Relaxed structures: FrTlCl3

In FrTlCl3, one Tl atom in 6 (site 1 of 2) was replaced by Ga or In. All runs used one cell of 30 atoms, in which the atoms and the lattice relaxed.

FrTlCl3 (R-3), relaxed in PBEsol (our DFT code):
{"group": "R-3", "cell": {"a": 7.895, "c": 18.755}, "sites": [["Cl", "18f", 0.0243, 0.4724, 0.7465], ["Fr", "6c", 0, 0, 0.2483], ["Tl", "3a", 0, 0, 0], ["Tl", "3b", 0, 0, 0.5]]}

FrTlCl3 (R-3), relaxed in r2SCAN (VASP):
{"group": "R-3", "cell": {"a": 7.953, "c": 19.197}, "sites": [["Cl", "18f", 0.0247, 0.4857, 0.745], ["Fr", "6c", 0, 0, 0.2496], ["Tl", "3a", 0, 0, 0], ["Tl", "3b", 0, 0, 0.5]]}

FrTlCl3 (R-3), relaxed in HSE06 (our DFT code):
{"group": "R-3", "cell": {"a": 8.062, "c": 19.216}, "sites": [["Cl", "18f", 0.0318, 0.4767, 0.7446], ["Fr", "6c", 0, 0, 0.2485], ["Tl", "3a", 0, 0, 0], ["Tl", "3b", 0, 0, 0.5]]}

Ga substituting for Tl (site 1 of 2) in FrTlCl3 (R-3), 1 in 6, relaxed in PBEsol (our DFT code) (doubtful):
{"group": "P-3", "cell": {"a": 7.782, "c": 18.794}, "sites": [["Cl", "6g", 0.0183, 0.4858, 0.2497], ["Cl", "6g", 0.1154, 0.2869, 0.9271], ["Cl", "6g", 0.1518, 0.7986, 0.4098], ["Fr", "2c", 0, 0, 0.2441], ["Fr", "2d", "1/3", "2/3", 0.0814], ["Fr", "2d", "1/3", "2/3", 0.5852], ["Ga", "1a", 0, 0, 0], ["Tl", "1b", 0, 0, 0.5], ["Tl", "2d", "1/3", "2/3", 0.3296], ["Tl", "2d", "1/3", "2/3", 0.8434]]}

Ga substituting for Tl (site 1 of 2) in FrTlCl3 (R-3), 1 in 6, relaxed in r2SCAN (VASP):
{"group": "P-3", "cell": {"a": 7.835, "c": 19.163}, "sites": [["Cl", "6g", 0.0188, 0.5142, 0.7492], ["Cl", "6g", 0.1355, 0.8486, 0.0717], ["Cl", "6g", 0.1719, 0.3539, 0.5918], ["Fr", "2c", 0, 0, 0.2456], ["Fr", "2d", "1/3", "2/3", 0.4139], ["Fr", "2d", "1/3", "2/3", 0.9192], ["Ga", "1a", 0, 0, 0], ["Tl", "1b", 0, 0, 0.5], ["Tl", "2d", "1/3", "2/3", 0.1563], ["Tl", "2d", "1/3", "2/3", 0.6708]]}

Ga substituting for Tl (site 1 of 2) in FrTlCl3 (R-3), 1 in 6, relaxed in HSE06 (our DFT code):
{"group": "P-3", "cell": {"a": 7.936, "c": 19.239}, "sites": [["Cl", "6g", 0.0249, 0.5349, 0.7483], ["Cl", "6g", 0.1135, 0.8315, 0.0716], ["Cl", "6g", 0.1564, 0.3599, 0.5922], ["Fr", "2c", 0, 0, 0.2447], ["Fr", "2d", "1/3", "2/3", 0.4142], ["Fr", "2d", "1/3", "2/3", 0.9184], ["Ga", "1a", 0, 0, 0], ["Tl", "1b", 0, 0, 0.5], ["Tl", "2d", "1/3", "2/3", 0.1572], ["Tl", "2d", "1/3", "2/3", 0.6704]]}

In substituting for Tl (site 1 of 2) in FrTlCl3 (R-3), 1 in 6, relaxed in PBEsol (our DFT code):
{"group": "P-3", "cell": {"a": 7.898, "c": 18.679}, "sites": [["Cl", "6g", 0.0249, 0.5541, 0.7475], ["Cl", "6g", 0.1059, 0.8076, 0.0777], ["Cl", "6g", 0.1373, 0.3587, 0.5871], ["Fr", "2c", 0, 0, 0.2476], ["Fr", "2d", "1/3", "2/3", 0.4182], ["Fr", "2d", "1/3", "2/3", 0.9156], ["In", "1a", 0, 0, 0], ["Tl", "1b", 0, 0, 0.5], ["Tl", "2d", "1/3", "2/3", 0.1644], ["Tl", "2d", "1/3", "2/3", 0.6674]]}

In substituting for Tl (site 1 of 2) in FrTlCl3 (R-3), 1 in 6, relaxed in r2SCAN (VASP):
{"group": "P-3", "cell": {"a": 7.938, "c": 19.143}, "sites": [["Cl", "6g", 0.024, 0.5371, 0.746], ["Cl", "6g", 0.1197, 0.8207, 0.0761], ["Cl", "6g", 0.1538, 0.3578, 0.589], ["Fr", "2c", 0, 0, 0.2487], ["Fr", "2d", "1/3", "2/3", 0.4166], ["Fr", "2d", "1/3", "2/3", 0.9168], ["In", "1a", 0, 0, 0], ["Tl", "1b", 0, 0, 0.5], ["Tl", "2d", "1/3", "2/3", 0.1641], ["Tl", "2d", "1/3", "2/3", 0.6676]]}

In substituting for Tl (site 1 of 2) in FrTlCl3 (R-3), 1 in 6, relaxed in HSE06 (our DFT code):
{"group": "P-3", "cell": {"a": 8.043, "c": 19.188}, "sites": [["Cl", "6g", 0.0308, 0.4777, 0.2546], ["Cl", "6g", 0.1066, 0.2938, 0.924], ["Cl", "6g", 0.1441, 0.7799, 0.4108], ["Fr", "2c", 0, 0, 0.2477], ["Fr", "2d", "1/3", "2/3", 0.0843], ["Fr", "2d", "1/3", "2/3", 0.5821], ["In", "1a", 0, 0, 0], ["Tl", "1b", 0, 0, 0.5], ["Tl", "2d", "1/3", "2/3", 0.3327], ["Tl", "2d", "1/3", "2/3", 0.8355]]}
